Relaxed structures from a DFT study of the midpoint of the slip by 1/6[11-2] on (111) in a random fcc Au0.917Pt0.083 alloy

They can include metastable forms and reference structures, such as a clean host or a free molecule. Learned potentials proposed many of the starting structures, and made any amorphous part.

The alloy (Au66Pt6), relaxed in r2SCAN with the slip held at 50% of its length:
72
Lattice="8.712 -5.0299 0 0 10.0597 0 -0.726 0.4192 14.323" pbc="T T T"
Au 5.06 -1.232 1.336
Au 7.988 -1.249 1.326
Pt 3.654 1.243 1.332
Au 0.746 1.258 1.297
Au 6.529 1.265 1.312
Au 2.193 3.741 1.317
Au 5.059 3.738 1.326
Au 7.987 3.785 1.32
Au 0.724 6.291 1.332
Au 3.621 6.267 1.313
Au 6.518 6.291 1.321
Au 2.204 -1.24 1.355
Au 5.084 -2.906 3.706
Au 8.004 -2.937 3.696
Pt 3.629 -0.411 3.693
Au 6.534 -0.424 3.711
Au 2.204 2.066 3.684
Au 5.055 2.074 3.696
Au 7.961 2.104 3.71
Au 0.744 4.618 3.712
Au 3.619 4.628 3.731
Au 6.514 4.615 3.701
Au 2.183 7.139 3.717
Au 0.733 9.63 3.709
Au 8.001 -4.613 6.067
Au 6.559 -2.107 6.097
Au 2.198 0.416 6.056
Au 5.07 0.404 6.051
Au 7.993 0.418 6.085
Au 6.499 2.94 6.085
Au 0.758 2.954 6.068
Au 3.622 2.976 6.107
Pt 2.164 5.471 6.075
Au 5.066 5.452 6.093
Au 0.715 7.943 6.096
Au 3.62 7.961 6.059
Au 5.076 -1.254 8.443
Au 0.739 1.253 8.438
Au 3.633 1.287 8.45
Au 6.504 1.277 8.442
Au 0.731 6.274 8.448
Au 3.634 6.274 8.428
Au 6.531 6.267 8.448
Au 2.179 -1.252 8.452
Au 7.986 -1.258 8.464
Au 2.184 3.793 8.455
Pt 5.084 3.777 8.467
Au 7.969 3.765 8.451
Au 7.993 -2.914 10.819
Au 0.74 -0.417 10.836
Au 3.625 -0.423 10.824
Au 6.543 -0.408 10.823
Au 2.174 2.117 10.84
Au 5.069 2.113 10.829
Au 8.008 2.075 10.82
Pt 0.72 4.609 10.795
Au 3.625 4.59 10.823
Au 6.536 4.606 10.803
Au 2.172 7.095 10.821
Au 5.076 7.124 10.818
Au 6.518 -2.099 13.208
Au 5.079 0.432 13.2
Au 8.019 0.41 13.185
Au 2.191 0.455 13.236
Au 0.736 2.948 13.179
Pt 3.626 2.909 13.24
Au 6.527 2.926 13.192
Au 2.186 5.416 13.176
Au 5.066 5.406 13.203
Au 7.972 5.453 13.182
Au 0.738 7.983 13.227
Au 3.631 7.957 13.203

The alloy (Au66Pt6), relaxed in r2SCAN with the slip held at 50% of its length:
72
Lattice="8.712 -5.0299 0 0 10.0597 0 0 -0.8383 14.3205" pbc="T T T"
Au 7.244 -4.198 1.245
Au 1.454 0.84 1.223
Au 7.267 0.825 1.226
Pt 4.362 0.857 1.193
Au 0.007 3.347 1.249
Au 2.924 3.317 1.228
Au 5.788 3.309 1.245
Au 1.465 5.868 1.247
Au 4.347 5.871 1.247
Au -0.001 8.387 1.248
Au 2.93 -1.647 1.273
Au 5.781 -1.649 1.271
Au 2.938 0.812 3.642
Au 5.772 0.82 3.646
Pt 4.359 -1.694 3.706
Au 7.252 -1.679 3.694
Au 0.02 0.841 3.681
Au 8.684 0.853 3.689
Au 1.467 3.376 3.69
Au 4.342 3.369 3.711
Au 7.244 3.367 3.686
Au 2.907 5.871 3.707
Au 5.81 5.893 3.696
Au 1.47 8.368 3.696
Au 2.92 -0.835 6.049
Au 5.8 -0.846 6.042
Au 7.285 -3.361 6.087
Au 1.485 1.699 6.05
Au 4.349 1.715 6.09
Au 7.225 1.682 6.065
Au 0.007 4.191 6.072
Pt 2.89 4.204 6.075
Au 5.789 4.19 6.083
Au 1.443 6.684 6.086
Au 4.345 6.702 6.063
Au 0.015 9.221 6.057
Au 5.805 -2.511 8.437
Au 1.462 -0.001 8.428
Au 4.36 0.03 8.438
Au 7.23 0.02 8.433
Au 2.908 2.533 8.449
Au 8.694 2.507 8.438
Au 1.457 5.014 8.44
Au 4.362 5.014 8.424
Au 7.255 5.011 8.439
Au 2.903 7.551 8.447
Au -0.001 2.517 8.459
Pt 5.813 2.515 8.456
Au 4.356 -1.682 10.806
Au 7.268 -1.666 10.821
Au 0.003 0.859 10.809
Au 2.896 0.86 10.824
Au 5.8 0.852 10.817
Au 4.351 3.331 10.812
Pt 1.443 3.355 10.795
Au 7.263 3.351 10.792
Au 0.024 5.85 10.807
Au 2.899 5.836 10.809
Au 5.804 5.865 10.813
Au 1.461 8.387 10.82
Au 7.234 -3.354 13.204
Au 2.923 -0.815 13.193
Au 5.801 -0.824 13.185
Au 1.457 1.691 13.161
Pt 4.369 1.656 13.192
Au 7.264 1.675 13.171
Au 0.021 4.187 13.17
Au 2.911 4.153 13.166
Au 5.79 4.153 13.189
Au 8.701 4.199 13.17
Au 1.468 6.721 13.204
Au 4.349 6.692 13.182

The alloy (Au66Pt6), relaxed in r2SCAN with the slip held at 50% of its length:
72
Lattice="8.712 -5.0299 0 0 10.0597 0 0.726 0.4192 14.3192" pbc="T T T"
Au 8.717 -1.673 1.221
Au 5.792 -1.647 1.228
Au 1.445 0.84 1.209
Pt 4.359 0.834 1.209
Au 7.274 0.837 1.219
Au 2.928 3.322 1.205
Au 5.787 3.317 1.229
Au 8.712 3.355 1.233
Au 1.472 5.874 1.232
Au 4.346 5.859 1.225
Au 7.241 5.863 1.221
Au 2.922 8.407 1.25
Au 8.713 -3.362 3.603
Pt 4.368 -0.81 3.559
Au 7.253 -0.845 3.614
Au 2.916 1.656 3.563
Au 5.769 1.651 3.597
Au 8.7 1.678 3.622
Au 1.459 4.194 3.587
Au 4.346 4.213 3.647
Au 7.243 4.177 3.602
Au 2.935 6.733 3.645
Au 5.808 6.728 3.59
Au 1.467 9.214 3.625
Au 5.044 -2.102 6.002
Au 3.645 0.407 6.003
Au 6.54 0.417 6.041
Au 2.216 2.951 6.027
Au 6.502 5.449 6.048
Au 7.999 -2.098 6.062
Au 0.738 0.432 6.05
Au 5.093 2.964 6.082
Au 7.965 2.95 6.071
Au 0.745 5.443 6.052
Pt 3.612 5.456 6.067
Au 2.164 7.945 6.082
Au 7.978 -3.789 8.422
Au 6.524 -1.259 8.415
Au 3.636 -1.249 8.426
Au 2.193 1.257 8.414
Au 5.082 1.286 8.429
Au 7.959 1.277 8.435
Au 0.722 3.772 8.447
Au 3.634 3.789 8.435
Au 2.181 6.271 8.436
Au 5.089 6.272 8.408
Au 0.713 8.797 8.438
Pt 6.538 3.779 8.454
Au 6.53 -2.937 10.797
Au 2.194 -0.414 10.812
Au 5.083 -0.425 10.797
Au 7.99 -0.409 10.813
Au 0.729 2.115 10.798
Au 3.624 2.119 10.819
Au 6.523 2.112 10.812
Pt 2.166 4.609 10.785
Au 5.073 4.587 10.804
Au 7.991 4.611 10.783
Au 0.751 7.108 10.805
Au 3.626 7.095 10.795
Au 2.181 2.947 13.148
Au 3.634 5.408 13.148
Au 5.074 -2.113 13.167
Au 7.96 -2.097 13.185
Au 0.718 0.427 13.16
Au 3.652 0.445 13.189
Au 6.525 0.442 13.18
Pt 5.095 2.907 13.198
Au 7.991 2.936 13.162
Au 0.745 5.447 13.158
Au 6.515 5.408 13.169
Au 2.197 7.98 13.193

The alloy (Au66Pt6), relaxed in r2SCAN with the slip held at 50% of its length:
72
Lattice="8.712 -5.0299 0 0 10.0597 0 -0.726 0.4192 14.3245" pbc="T T T"
Au 2.923 -1.65 1.234
Au 5.792 -1.647 1.225
Au 1.446 0.842 1.201
Pt 4.36 0.832 1.209
Au 7.271 0.834 1.197
Au 2.924 3.318 1.197
Au 5.787 3.321 1.211
Au 0.008 3.354 1.216
Au 1.471 5.868 1.206
Au 4.351 5.86 1.205
Au 7.241 5.867 1.215
Au -0.003 8.389 1.213
Au 5.807 -3.326 3.591
Pt 4.362 -0.825 3.552
Au 7.261 -0.842 3.596
Au 2.93 1.646 3.561
Au 0.009 1.673 3.592
Au 5.78 1.654 3.566
Au 1.474 4.194 3.58
Au 4.348 4.21 3.607
Au 7.234 4.196 3.587
Au -0.016 6.709 3.577
Au 2.908 6.726 3.593
Au 1.456 9.212 3.597
Au 4.344 -2.5 5.934
Au 2.931 -0.006 5.945
Au 5.799 0 5.938
Au 7.242 2.509 5.947
Pt 2.89 5.047 5.944
Au 7.28 -2.521 5.994
Au 1.488 2.519 5.952
Au 4.345 2.567 6.003
Au 0.023 5.018 5.97
Au 5.767 5.042 6.007
Au 1.441 7.519 5.987
Au 0.002 10.051 5.967
Au 5.078 -1.253 8.396
Au 7.995 -1.245 8.435
Au 0.731 1.257 8.409
Au 3.616 1.279 8.418
Au 6.493 1.28 8.4
Au 2.195 3.796 8.396
Pt 5.083 3.772 8.445
Au 7.961 3.762 8.405
Au 0.723 6.275 8.429
Au 3.661 6.258 8.367
Au 6.538 6.279 8.426
Au 2.175 8.801 8.408
Au 7.99 -2.911 10.798
Au 0.74 -0.418 10.803
Au 3.629 -0.427 10.788
Au 6.539 -0.407 10.799
Au 2.171 2.122 10.81
Au 5.071 2.107 10.804
Au 8.007 2.08 10.797
Pt 0.717 4.613 10.782
Au 3.62 4.586 10.793
Au 6.541 4.608 10.778
Au 2.179 7.091 10.779
Au 5.075 7.124 10.788
Au 0.731 2.948 13.144
Au 2.185 5.408 13.141
Au 7.978 -4.601 13.156
Au 6.506 -2.095 13.184
Au 2.201 0.446 13.185
Au 5.07 0.439 13.174
Au 8.003 0.414 13.151
Pt 3.642 2.904 13.197
Au 6.539 2.935 13.154
Au 5.065 5.409 13.16
Au 3.623 7.948 13.161
Au 0.746 7.981 13.183

The alloy (Au66Pt6), relaxed in r2SCAN with the slip held at 50% of its length:
72
Lattice="8.712 -5.0299 0 0 10.0597 0 0 -0.8383 14.3241" pbc="T T T"
Au 7.243 -4.193 1.2
Au 2.924 -1.651 1.224
Au 5.791 -1.65 1.219
Au 1.444 0.842 1.191
Pt 4.359 0.829 1.212
Au 7.273 0.837 1.193
Au 2.923 3.319 1.192
Au 5.787 3.319 1.203
Au 0.008 3.358 1.21
Au 8.71 3.359 1.201
Au 1.469 5.87 1.2
Au 4.352 5.859 1.195
Au 5.808 -3.324 3.576
Au 1.459 -0.847 3.581
Pt 4.359 -0.828 3.553
Au 7.261 -0.843 3.585
Au 2.927 1.65 3.554
Au 0.011 1.675 3.579
Au 5.783 1.652 3.56
Au 8.691 1.68 3.578
Au 1.472 4.198 3.576
Au 4.345 4.208 3.594
Au 7.239 4.191 3.568
Au 2.91 6.725 3.579
Au 4.346 -2.516 5.929
Au 0.014 -0.002 5.941
Au 2.926 0.001 5.926
Au 5.794 -0.015 5.923
Au 1.485 2.537 5.945
Pt 2.89 5.055 5.929
Au 7.282 -2.526 5.976
Au 7.228 2.514 5.951
Au 4.346 2.559 5.973
Au 0.005 5.02 5.958
Au 5.793 5.034 5.95
Au 1.442 7.525 5.956
Au 7.247 -4.228 8.331
Au 2.91 -1.658 8.326
Au 5.801 -1.672 8.331
Au 1.471 0.84 8.321
Au 7.233 0.85 8.331
Au 4.368 0.881 8.336
Au 8.701 3.345 8.319
Au 2.904 3.384 8.341
Pt 5.81 3.358 8.328
Au 4.353 5.849 8.299
Au 1.455 5.861 8.308
Au 8.709 -1.696 8.366
Au 7.264 3.369 10.738
Au 4.35 -1.694 10.778
Au 7.26 -1.669 10.798
Au 5.798 0.835 10.802
Au 0.013 0.878 10.763
Au 2.906 0.869 10.794
Au 4.358 3.317 10.773
Pt 1.446 3.363 10.771
Au 2.893 5.826 10.762
Au 0.017 5.86 10.756
Au 5.797 5.857 10.765
Au 1.466 8.39 10.781
Au 1.454 1.691 13.136
Au 7.267 1.682 13.136
Au 2.914 4.147 13.134
Au 5.793 4.148 13.146
Au 0.017 4.195 13.139
Au 8.705 4.204 13.135
Au 4.348 6.688 13.146
Au 7.234 -3.354 13.171
Au 2.925 -0.811 13.176
Au 5.795 -0.821 13.18
Pt 4.367 1.642 13.198
Au 1.471 6.723 13.167

The alloy (Au66Pt6), relaxed in r2SCAN with the slip held at 50% of its length:
72
Lattice="8.712 -5.0299 0 0 10.0597 0 0.726 0.4192 14.3206" pbc="T T T"
Au 8.724 -1.672 1.193
Au 5.793 -1.647 1.212
Au 1.45 0.841 1.18
Pt 4.362 0.831 1.205
Au 7.273 0.838 1.173
Au 2.919 3.316 1.185
Au 5.784 3.321 1.194
Au 8.708 3.355 1.189
Au 1.463 5.87 1.192
Au 4.355 5.86 1.199
Au 7.243 5.867 1.195
Au 2.922 8.409 1.214
Pt 4.359 -0.83 3.543
Au 2.928 1.647 3.546
Au 8.725 -3.353 3.566
Au 7.264 -0.841 3.572
Au 5.784 1.652 3.551
Au 8.689 1.683 3.569
Au 1.473 4.199 3.568
Au 4.343 4.209 3.595
Au 7.237 4.193 3.56
Au 2.906 6.724 3.577
Au 5.809 6.735 3.574
Au 1.458 9.21 3.571
Au 2.924 -0.005 5.913
Au 5.795 -0.017 5.908
Au 8.72 -0.002 5.942
Au 1.486 2.538 5.929
Au 7.224 2.518 5.94
Au 8.723 5.027 5.923
Pt 2.891 5.053 5.932
Au 4.347 7.545 5.919
Au 7.285 -2.522 5.961
Au 4.349 2.555 5.964
Au 5.792 5.032 5.954
Au 1.442 7.524 5.955
Au 5.805 -1.67 8.311
Au 8.714 -1.675 8.332
Au 1.459 0.833 8.284
Au 4.363 0.867 8.313
Au 7.226 0.854 8.303
Au 8.689 3.345 8.301
Au 2.917 3.377 8.316
Pt 5.804 3.354 8.326
Au 1.461 5.853 8.302
Au 4.361 5.855 8.291
Au 7.255 5.851 8.311
Au 2.908 8.389 8.315
Au 8.715 -3.329 10.699
Au 4.349 -0.832 10.697
Au 7.278 -0.819 10.715
Au 8.737 1.648 10.665
Au 2.879 1.679 10.676
Au 5.808 1.704 10.716
Pt 1.463 4.189 10.66
Au 4.365 4.169 10.716
Au 7.254 4.191 10.663
Au 2.901 6.67 10.696
Au 5.8 6.718 10.685
Au 1.443 9.211 10.688
Au 5.083 -2.107 13.137
Au 0.729 0.42 13.13
Au 3.655 0.458 13.148
Au 7.983 2.931 13.105
Au 2.176 2.95 13.091
Au 0.735 5.436 13.098
Au 3.648 5.418 13.142
Au 6.522 5.406 13.123
Au 2.201 7.974 13.144
Au 7.966 -2.098 13.159
Au 6.51 0.441 13.157
Pt 5.08 2.907 13.18

The alloy (Au66Pt6), relaxed in r2SCAN with the slip held at 50% of its length:
72
Lattice="8.7121 -5.0299 0 0 10.0598 0 -0.726 0.4192 14.3187" pbc="T T T"
Au 2.185 -1.253 1.337
Au 5.089 -1.252 1.341
Au 6.557 1.233 1.335
Au 0.709 1.277 1.317
Au 3.606 1.268 1.324
Au 5.093 3.75 1.346
Au 8.014 3.745 1.321
Au 2.164 3.817 1.29
Pt 0.742 6.298 1.34
Au 3.62 6.277 1.281
Au 6.534 6.269 1.326
Au 7.965 -1.229 1.367
Au 7.959 -2.905 3.718
Au 0.731 -0.401 3.711
Au 3.645 -0.411 3.719
Pt 6.503 -0.418 3.744
Au 2.158 2.124 3.696
Au 5.093 2.061 3.716
Au 8 2.072 3.698
Au 0.704 4.622 3.698
Au 3.639 4.598 3.702
Au 6.546 4.595 3.705
Au 2.182 7.121 3.684
Au 5.08 7.126 3.697
Au 3.626 -2.086 6.08
Au 6.521 -2.062 6.088
Au 2.194 0.42 6.081
Pt 5.078 0.416 6.058
Au 7.958 0.403 6.071
Au 0.716 2.946 6.094
Au 3.64 2.909 6.086
Au 6.529 2.92 6.078
Au 2.185 5.445 6.061
Au 7.986 5.445 6.071
Au 5.087 5.451 6.077
Au 0.73 7.958 6.086
Au 6.541 -3.737 8.439
Au 5.094 -1.243 8.44
Au 3.65 1.23 8.437
Au 6.541 1.238 8.42
Au 0.717 1.266 8.44
Au 0.708 6.262 8.44
Au 3.622 6.28 8.444
Pt 7.999 -1.255 8.463
Au 2.164 3.761 8.454
Au 5.077 3.783 8.468
Au 7.98 3.778 8.452
Au 2.176 8.791 8.48
Au 5.077 -2.908 10.813
Au 7.998 -2.923 10.804
Au 0.747 -0.43 10.836
Pt 3.65 -0.437 10.805
Au 6.542 -0.416 10.815
Au 2.209 2.052 10.807
Au 5.074 2.075 10.815
Au 7.967 2.11 10.821
Au 0.721 4.614 10.821
Au 3.61 4.617 10.835
Au 6.523 4.628 10.827
Au 2.175 7.131 10.837
Au 7.99 -4.608 13.19
Au 3.63 -2.087 13.186
Au 6.564 -2.097 13.216
Au 2.21 0.403 13.184
Au 5.085 0.411 13.183
Au 8.01 0.422 13.239
Au 0.754 2.941 13.182
Au 6.517 2.932 13.206
Au 3.617 2.964 13.212
Pt 2.165 5.459 13.169
Au 5.047 5.465 13.207
Au 0.715 7.939 13.238

The alloy (Au66Pt6), relaxed in r2SCAN with the slip held at 50% of its length:
72
Lattice="8.7121 -5.0299 0 0 10.0598 0 0 -0.8383 14.3248" pbc="T T T"
Au 7.264 -4.212 1.229
Au 1.461 0.843 1.232
Au 7.272 0.843 1.22
Au 4.357 0.855 1.245
Au 2.875 3.406 1.236
Au 5.813 3.353 1.245
Pt 1.46 5.858 1.202
Au 4.328 5.872 1.199
Au 0.026 8.354 1.238
Au 2.912 -1.685 1.266
Au 5.822 -1.68 1.28
Au 8.688 -1.67 1.3
Au 0.022 5.852 3.642
Au 2.894 5.872 3.641
Au 8.683 -4.158 3.687
Au 4.377 -1.665 3.714
Pt 7.242 -1.666 3.737
Au 2.887 0.846 3.695
Au 5.83 0.795 3.691
Au 1.434 3.346 3.706
Au 4.357 3.335 3.683
Au 7.261 3.345 3.682
Au 5.803 5.884 3.663
Au 1.45 8.396 3.698
Au 7.248 -3.316 6.08
Au 2.919 -0.843 6.079
Pt 5.803 -0.841 6.061
Au 8.685 -0.846 6.063
Au 1.44 1.684 6.096
Au 4.37 1.652 6.076
Au 7.254 1.661 6.061
Au 2.914 4.191 6.052
Au 5.814 4.196 6.057
Au 8.711 4.19 6.055
Au 1.455 6.695 6.067
Au 4.352 6.712 6.064
Au 5.817 -2.499 8.435
Au 1.44 0.008 8.437
Au 4.372 -0.027 8.434
Au 7.266 -0.016 8.411
Au 8.707 2.52 8.434
Au 1.437 5.003 8.434
Au 4.35 5.022 8.435
Au 7.268 5.067 8.426
Pt 0.014 2.518 8.459
Au 2.892 2.503 8.45
Au 5.802 2.526 8.457
Au 2.903 7.528 8.473
Pt 4.37 -1.69 10.807
Au 7.267 -1.672 10.802
Au 2.932 0.794 10.803
Au 5.795 0.818 10.805
Au 0.011 0.851 10.8
Au 8.694 0.852 10.8
Au 1.453 3.353 10.818
Au 4.335 3.359 10.833
Au 7.252 3.374 10.805
Au 2.907 5.866 10.832
Au 5.804 5.898 10.798
Au 1.473 8.371 10.825
Au 7.281 -3.352 13.2
Au 2.926 -0.851 13.179
Au 5.811 -0.845 13.17
Au 1.466 1.684 13.184
Au 4.337 1.707 13.198
Au 7.245 1.682 13.17
Au 0.024 4.185 13.2
Pt 2.886 4.204 13.178
Au 5.783 4.207 13.177
Au 1.458 6.676 13.2
Au 4.367 6.719 13.176
Au 0.007 9.217 13.174

The alloy (Au66Pt6), relaxed in r2SCAN with the slip held at 50% of its length:
72
Lattice="8.7121 -5.0299 0 0 10.0598 0 0.726 0.4192 14.3224" pbc="T T T"
Au 5.817 -1.67 1.235
Au 1.45 0.849 1.214
Au 7.277 0.817 1.237
Au 4.351 0.857 1.22
Au 5.816 3.335 1.247
Au 8.734 3.324 1.222
Au 2.884 3.398 1.212
Au 7.258 5.846 1.217
Pt 1.468 5.868 1.189
Au 4.332 5.875 1.197
Au 2.908 8.392 1.228
Au 8.695 -1.662 1.257
Au 8.682 -3.324 3.615
Au 4.364 -0.834 3.609
Pt 7.234 -0.84 3.64
Au 5.834 1.644 3.628
Au 8.726 1.646 3.583
Au 2.898 1.703 3.599
Au 1.432 4.203 3.59
Au 4.371 4.182 3.608
Au 7.275 4.187 3.602
Au 2.881 6.693 3.574
Au 5.797 6.713 3.595
Au 1.457 9.241 3.608
Au 5.099 -2.076 6.05
Au 0.721 0.407 6.04
Au 3.639 0.425 6.049
Pt 6.516 0.407 6.035
Au 7.97 2.897 6.035
Au 0.703 5.436 6.049
Au 6.545 5.446 6.047
Au 3.643 5.456 6.033
Au 7.978 -2.054 6.065
Au 2.154 2.948 6.057
Au 5.087 2.912 6.064
Au 2.197 7.96 6.053
Au 7.995 -3.739 8.419
Au 6.547 -1.24 8.429
Au 5.097 1.232 8.423
Au 7.99 1.239 8.401
Au 2.167 1.266 8.417
Au 3.614 3.761 8.433
Au 6.527 3.782 8.447
Au 2.164 6.264 8.428
Au 5.075 6.279 8.424
Au 0.718 8.803 8.421
Au 3.63 -1.27 8.464
Pt 0.744 3.776 8.452
Au 6.531 -2.908 10.789
Au 2.197 -0.432 10.813
Pt 5.099 -0.432 10.797
Au 7.995 -0.415 10.795
Au 0.739 2.106 10.787
Au 3.656 2.053 10.789
Au 6.522 2.077 10.797
Au 2.181 4.613 10.812
Au 5.06 4.618 10.825
Au 7.975 4.626 10.801
Au 0.706 7.142 10.796
Au 3.633 7.125 10.825
Au 5.094 -2.087 13.161
Au 8.008 -2.1 13.181
Au 0.73 0.413 13.161
Au 3.651 0.411 13.157
Au 6.54 0.417 13.158
Au 2.191 2.941 13.169
Au 7.969 2.934 13.177
Au 5.066 2.967 13.184
Au 0.749 5.449 13.189
Pt 3.614 5.462 13.177
Au 6.508 5.46 13.174
Au 2.183 7.936 13.19

The alloy (Au66Pt6), relaxed in r2SCAN with the slip held at 50% of its length:
72
Lattice="8.7121 -5.0299 0 0 10.0598 0 -0.726 0.4192 14.3216" pbc="T T T"
Au 2.908 -1.669 1.225
Au 5.816 -1.671 1.232
Au 1.444 0.847 1.2
Au 7.278 0.819 1.223
Au 4.349 0.854 1.203
Au 5.815 3.337 1.235
Au -0.017 3.372 1.248
Au 2.883 3.398 1.2
Au 7.258 5.845 1.204
Pt 1.474 5.87 1.186
Au 4.334 5.873 1.189
Au 0.023 8.355 1.211
Au 1.458 -0.816 3.597
Au 4.371 -0.833 3.593
Pt 7.237 -0.841 3.615
Au 5.821 1.641 3.595
Au -0.029 1.706 3.596
Au 2.89 1.702 3.565
Au 1.423 4.211 3.578
Au 4.363 4.18 3.593
Au 7.274 4.182 3.583
Au 0.017 6.68 3.563
Au 2.896 6.699 3.564
Au 5.807 6.702 3.579
Pt 5.803 -0.009 5.928
Au 7.267 2.512 5.946
Au 7.234 -2.467 5.986
Au 0.005 0.013 5.962
Au 2.931 -0.005 5.975
Au 1.462 2.518 5.957
Au 4.378 2.483 5.981
Au -0.052 5.024 5.98
Au 2.898 5.016 5.958
Au 5.814 5.028 5.974
Au 1.453 7.541 5.976
Au 4.346 7.54 5.957
Au 6.538 -3.746 8.408
Au 2.194 -1.266 8.44
Pt 7.996 -1.254 8.438
Au 5.105 -1.24 8.384
Au 3.635 1.236 8.429
Au 6.553 1.228 8.357
Au 0.708 1.277 8.401
Au 2.15 3.765 8.417
Au 5.068 3.771 8.429
Au 7.98 3.777 8.405
Au 0.718 6.271 8.414
Au 3.624 6.275 8.405
Au 5.077 -2.904 10.773
Au 7.997 -2.923 10.781
Au 0.75 -0.432 10.797
Pt 3.644 -0.435 10.793
Au 6.539 -0.415 10.78
Au 2.201 2.056 10.79
Au 5.075 2.074 10.786
Au 7.966 2.111 10.78
Au 0.727 4.616 10.804
Au 3.609 4.615 10.813
Au 6.524 4.626 10.792
Au 2.183 7.125 10.814
Au 5.089 0.416 13.147
Au 7.991 5.442 13.15
Au 3.644 -2.088 13.155
Au 6.553 -2.098 13.174
Au 2.196 0.407 13.152
Au 8.01 0.422 13.181
Au 0.737 2.943 13.162
Au 6.519 2.933 13.166
Au 3.615 2.968 13.176
Pt 2.162 5.462 13.17
Au 5.056 5.46 13.162
Au 0.733 7.936 13.181

The alloy (Au66Pt6), relaxed in r2SCAN with the slip held at 50% of its length:
72
Lattice="8.7121 -5.0299 0 0 10.0598 0 0 -0.8383 14.323" pbc="T T T"
Au 7.256 -4.215 1.199
Au 2.909 -1.665 1.217
Au 5.815 -1.67 1.224
Au 8.696 -1.66 1.234
Au 7.279 0.815 1.215
Au 1.447 0.85 1.19
Au 4.348 0.855 1.194
Au 5.816 3.333 1.226
Au 2.884 3.396 1.187
Pt 1.472 5.872 1.181
Au 4.333 5.874 1.18
Au 0.022 8.353 1.204
Au 5.805 -3.356 3.569
Au 8.686 -3.327 3.584
Au 1.456 -0.817 3.582
Au 4.372 -0.829 3.587
Pt 7.233 -0.845 3.603
Au 5.824 1.641 3.588
Au 2.886 1.705 3.56
Au 1.427 4.209 3.559
Au 4.366 4.183 3.575
Au 7.272 4.177 3.579
Au 0.015 6.681 3.556
Au 2.897 6.703 3.553
Au 4.35 -2.504 5.948
Au 0 -0.005 5.943
Au 2.919 -0.002 5.948
Pt 5.807 -0.004 5.92
Au 8.684 -0.017 5.936
Au 4.369 2.497 5.945
Au 2.909 5.029 5.934
Au 7.244 -2.48 5.956
Au 1.448 2.526 5.955
Au 7.258 2.497 5.954
Au 5.813 5.032 5.956
Au 1.451 7.537 5.958
Au 7.276 -4.152 8.319
Au 5.807 -1.664 8.328
Au 4.375 0.828 8.29
Au 7.259 0.798 8.302
Au 1.45 0.853 8.318
Pt 0.018 3.341 8.329
Au 2.896 3.35 8.329
Au 5.805 3.366 8.35
Au 8.705 3.355 8.343
Au 1.43 5.833 8.326
Au 4.347 5.876 8.33
Au 2.9 -1.69 8.367
Au 2.926 0.8 10.744
Pt 4.375 -1.694 10.778
Au 7.273 -1.669 10.755
Au 0.016 0.831 10.77
Au 5.784 0.817 10.758
Au 8.687 0.854 10.762
Au 1.449 3.375 10.769
Au 4.332 3.368 10.797
Au 7.245 3.358 10.789
Au 2.915 5.873 10.792
Au 5.818 5.901 10.761
Au 1.473 8.359 10.798
Au 2.923 -0.844 13.137
Au 5.816 -0.842 13.138
Au 1.467 1.69 13.14
Au 4.366 6.716 13.149
Au 7.28 -3.353 13.164
Au 4.34 1.708 13.157
Au 7.242 1.671 13.157
Au 0.028 4.193 13.168
Pt 2.888 4.202 13.163
Au 5.779 4.204 13.157
Au 1.461 6.675 13.175
Au 0.004 9.213 13.155

The alloy (Au66Pt6), relaxed in r2SCAN with the slip held at 50% of its length:
72
Lattice="8.7121 -5.0299 0 0 10.0598 0 0.726 0.4192 14.3222" pbc="T T T"
Au 5.814 -1.674 1.207
Au 8.694 -1.659 1.223
Au 7.283 0.816 1.211
Au 1.444 0.85 1.17
Au 4.341 0.851 1.185
Au 5.814 3.333 1.214
Au 8.734 3.327 1.197
Au 2.883 3.391 1.185
Au 7.254 5.846 1.178
Pt 1.477 5.876 1.191
Au 4.338 5.874 1.17
Au 2.914 8.395 1.204
Au 2.902 6.704 3.548
Au 8.686 -3.327 3.57
Au 4.374 -0.831 3.577
Pt 7.231 -0.841 3.597
Au 5.819 1.641 3.58
Au 2.885 1.703 3.558
Au 8.727 1.653 3.552
Au 1.425 4.207 3.555
Au 4.366 4.178 3.57
Au 7.272 4.178 3.566
Au 5.807 6.703 3.556
Au 1.459 9.245 3.572
Au 7.246 -2.483 5.938
Au 2.921 -0.001 5.94
Pt 5.803 -0.003 5.915
Au 8.684 -0.014 5.927
Au 1.447 2.527 5.948
Au 4.369 2.491 5.949
Au 7.256 2.502 5.938
Au 2.909 5.025 5.924
Au 5.812 5.031 5.941
Au 8.714 5.027 5.93
Au 1.453 7.539 5.944
Au 4.35 7.553 5.939
Au 5.816 -1.663 8.292
Pt 8.721 -1.679 8.302
Au 1.445 0.85 8.301
Au 4.376 0.814 8.295
Au 7.267 0.822 8.278
Au 2.896 3.347 8.321
Au 5.804 3.363 8.338
Au 8.709 3.359 8.319
Au 1.436 5.845 8.306
Au 4.344 5.857 8.311
Au 7.268 5.902 8.296
Au 2.898 8.368 8.342
Au 8.721 -3.345 10.669
Pt 4.369 -0.842 10.662
Au 7.249 -0.841 10.668
Au 2.931 1.651 10.671
Au 5.794 1.656 10.694
Au 8.699 1.678 10.694
Au 1.421 4.186 10.676
Au 4.343 4.212 10.735
Au 7.267 4.2 10.694
Au 2.92 6.706 10.734
Au 5.799 6.727 10.665
Au 1.491 9.214 10.714
Au 5.079 -2.088 13.102
Au 8.001 -2.086 13.132
Au 0.709 0.42 13.123
Au 3.639 0.397 13.099
Au 6.558 0.418 13.134
Au 2.192 2.944 13.116
Au 7.975 2.934 13.145
Au 5.071 2.95 13.149
Au 6.494 5.458 13.123
Au 0.781 5.46 13.153
Pt 3.617 5.454 13.169
Au 2.189 7.942 13.172
